Relaxed surfaces of InZn4Al5S12 (P1)

Miller indices refer to the conventional cell with roughly a = 8.2 Å, b = 8.4 Å, c = 8.4 Å, alpha = 107.8°, beta = 106.9°, gamma = 107.6°. A slab's termination, or an adsorbate's site, needn't be the most stable one. Unless it was free, the lattice is the bulk crystal's, which may come from another functional.

A (001) slab (10 Al, 2 In, 24 S and 8 Zn atoms), relaxed in r2SCAN with the first 18 atoms held:
44
Lattice="8.1595 0 0 2.5582 8.0103 0 0 0 28.9117" pbc="T T F"
Al 2.461 2.633 11.687
S 4.891 6.27 11.713
S 1.703 4.679 12.3
Zn 6.606 7.565 12.667
S 6.58 3.165 12.886
S 3.147 1.527 13.475
Al 8.192 4.438 13.809
In 10.267 7.909 14.317
Zn 4.792 2.874 14.406
S 7.522 6.449 14.505
S 3.996 4.948 15.064
S 9.019 3.292 15.637
S 5.818 1.652 16.124
Zn 5.781 6.054 16.061
S 2.321 0.087 16.669
Al 2.564 4.467 16.688
Al 7.35 2.913 17.166
S 9.881 6.511 17.38
S 6.314 1.561 7.759
Zn 9.808 7.685 8.109
S 5.728 7.921 8.232
S 2.688 6.006 8.886
Zn 7.77 2.472 9.325
Al 4.712 0.986 9.367
S 7.267 4.635 9.43
Al 4.325 7.356 9.827
S 4.079 3.072 10.123
Zn 9.001 5.805 10.466
S 0.878 1.287 10.731
Al 5.786 4.305 11.106
S 8.302 7.937 11.058
Zn 4.058 1.28 17.644
S 6.593 4.9 17.898
Al 3.412 7.754 18.349
S 3.305 3.336 18.426
S 8.103 1.747 18.925
Al 8.236 6.052 19.015
S 4.995 0.175 19.511
Zn 1.544 3.106 20.105
S 4.118 6.783 20.23
Al 3.076 0.284 20.635
In 5.213 3.8 20.754
S 8.777 5.025 20.821
S 2.78 2.067 21.768

A (01-1) slab (10 Al, 2 In, 24 S and 8 Zn atoms), relaxed in r2SCAN with the first 16 atoms held:
44
Lattice="8.1595 0 0 -3.1842 8.5404 0 0 0 27.2765" pbc="T T F"
S 4.891 5.235 11.186
Al 4.166 7.372 11.237
S 3.996 1.693 11.845
Al 2.564 0.062 12.3
S 0.196 6.54 12.292
S -0.638 2.964 12.82
Zn -1.553 5.114 12.79
Zn 5.781 1.436 13.312
S 3.398 7.764 13.319
In 2.107 3.899 13.957
S 1.721 0.561 14.399
S 5.705 5.477 14.89
Al 5.019 7.58 14.877
S 4.879 2.006 15.366
Al 3.417 0.444 15.97
S 0.979 6.846 15.965
In -2.284 8.28 7.542
S 4.146 4.917 7.634
S 3.225 1.307 8.055
S -0.733 6.172 8.418
Al 2.966 3.377 8.566
Al 5.824 4.813 9.088
S 6.59 2.638 9.162
S 2.648 7.593 9.635
Zn 4.848 1.12 9.683
Zn 0.841 6.19 10.048
S 1.68 3.946 10.305
Al 0.006 2.507 10.717
S 0.853 0.343 10.777
S 0.161 3.286 16.488
Zn -0.804 5.429 16.474
Zn 6.614 1.763 16.878
S 4.277 8.123 16.975
S 3.314 4.534 17.417
Al 2.603 6.733 17.53
S 2.406 0.89 17.969
Al 1.643 3.037 18.169
Al 5.205 4.21 18.534
S -1.659 5.952 18.69
Zn 4.319 0.671 19.111
S 5.905 2.26 19.195
Zn 0.341 5.398 19.649
S 1.895 7.147 19.63
S 1.174 3.451 20.246

A (10-1) slab (10 Al, 2 In, 24 S and 8 Zn atoms), relaxed in r2SCAN with the first 14 atoms held:
44
Lattice="8.4089 0 0 -3.3519 8.476 0 0 0 27.6347" pbc="T T F"
S 1.786 0.98 12.248
S 6.008 5.745 12.827
Zn 5.169 7.965 12.833
S 5.055 2.29 13.183
Zn 3.458 0.728 13.829
S 0.975 7.018 13.806
S 0.163 3.525 14.209
Al -0.682 5.567 14.295
Zn 6.788 2.127 14.712
S 4.288 8.435 14.969
S 3.523 4.916 15.313
Al 2.621 6.985 15.346
Zn 1.767 3.456 15.875
S 2.552 1.256 15.952
S 6.827 2.668 7.097
S 2.635 7.545 7.484
Al 5.621 1.148 7.989
S 1.769 3.958 8.22
Zn 1.231 6.08 8.482
S 0.984 0.529 8.618
Al 0.051 2.636 8.616
Zn 4.377 7.459 9.199
S 4.979 5.277 9.302
S 4.287 1.689 9.721
Al 2.501 0.28 10.26
S -0.039 6.651 10.268
S -0.818 3.104 10.734
Al -1.753 5.214 10.7
In 2.879 4.368 11.003
Al 5.994 1.567 11.317
S 3.423 7.978 11.291
S -1.529 6.096 16.451
S 5.924 2.566 16.925
Al 5.121 4.664 16.861
S 1.784 7.499 17.429
Al 4.216 1.154 17.481
In 0.516 0.394 17.744
S 0.875 3.828 17.993
Al 0.203 5.956 18.045
S 4.195 5.336 18.853
Zn 2.832 3.468 19.051
S 3.445 1.429 19.516
Zn 6.113 5.599 19.78
S -0.391 6.411 20.136

A (110) slab (15 Al, 3 In, 36 S and 12 Zn atoms), relaxed in r2SCAN with the first 24 atoms held:
66
Lattice="8.3834 0 0 -0.2299 13.3784 0 0 0 26.7068" pbc="T T F"
Zn 5.684 10.36 11.103
S 3.331 5.241 11.387
S 2.571 1.613 11.685
Al 4.219 3.226 11.876
S 1.474 11.497 11.861
Al 3.183 12.888 12.155
S 0.644 7.743 12.311
Zn 2.313 9.407 12.407
S -0.02 4.186 12.586
S 7.651 0.67 12.773
Al 1.624 5.778 12.757
Al 0.883 2.132 13.185
S 6.545 10.309 13.275
Zn -0.157 11.969 13.434
In 6.196 7.23 13.589
S 5.106 3.354 13.898
S 4.058 12.987 14.242
Zn 5.994 1.245 14.287
S 3.233 9.437 14.595
Al 4.917 10.948 14.661
S 2.466 5.917 14.847
S 1.695 2.153 15.248
Zn 3.332 3.782 15.32
S 0.748 12.043 15.604
S 5.792 11.903 7.116
S 4.905 8.25 7.49
S 4.091 4.747 7.686
S 3.37 0.954 7.772
Al 6.194 10.034 8.046
S 2.367 10.894 8.182
Al 4.017 12.374 8.444
Zn 4.505 2.665 8.55
S 1.574 7.32 8.507
Al 5.243 6.341 8.609
S 0.642 3.592 8.87
Al 3.057 8.962 8.908
In 0.843 0.596 9.018
Zn 2.241 5.186 9.172
S 7.535 9.95 9.736
Zn 0.006 7.836 10.068
S 6.677 6.203 10.245
S 5.833 2.61 10.415
Al 7.567 4.091 10.402
S 4.808 12.495 10.623
S 4.015 8.729 10.948
S -0.05 8.441 15.882
S 7.585 4.822 16.088
Al 1.631 10.054 16.056
Al 0.774 6.36 16.303
S 6.654 1.151 16.545
Zn -0.023 2.663 16.748
S 5.763 10.975 16.817
S 5.069 7.486 16.955
Al 7.409 12.588 17.032
Zn 5.701 5.361 17.133
S 4.279 3.677 17.541
Al 6.682 8.968 17.486
Zn 3.17 7.98 18.008
In 2.616 0.359 18.098
S 2.466 10.094 18.151
Al 2.329 4.242 18.341
S 1.624 6.354 18.442
S 0.951 2.714 18.883
Zn 0.366 10.474 19.139
S -0.087 12.658 19.063
S 7.335 8.839 19.537
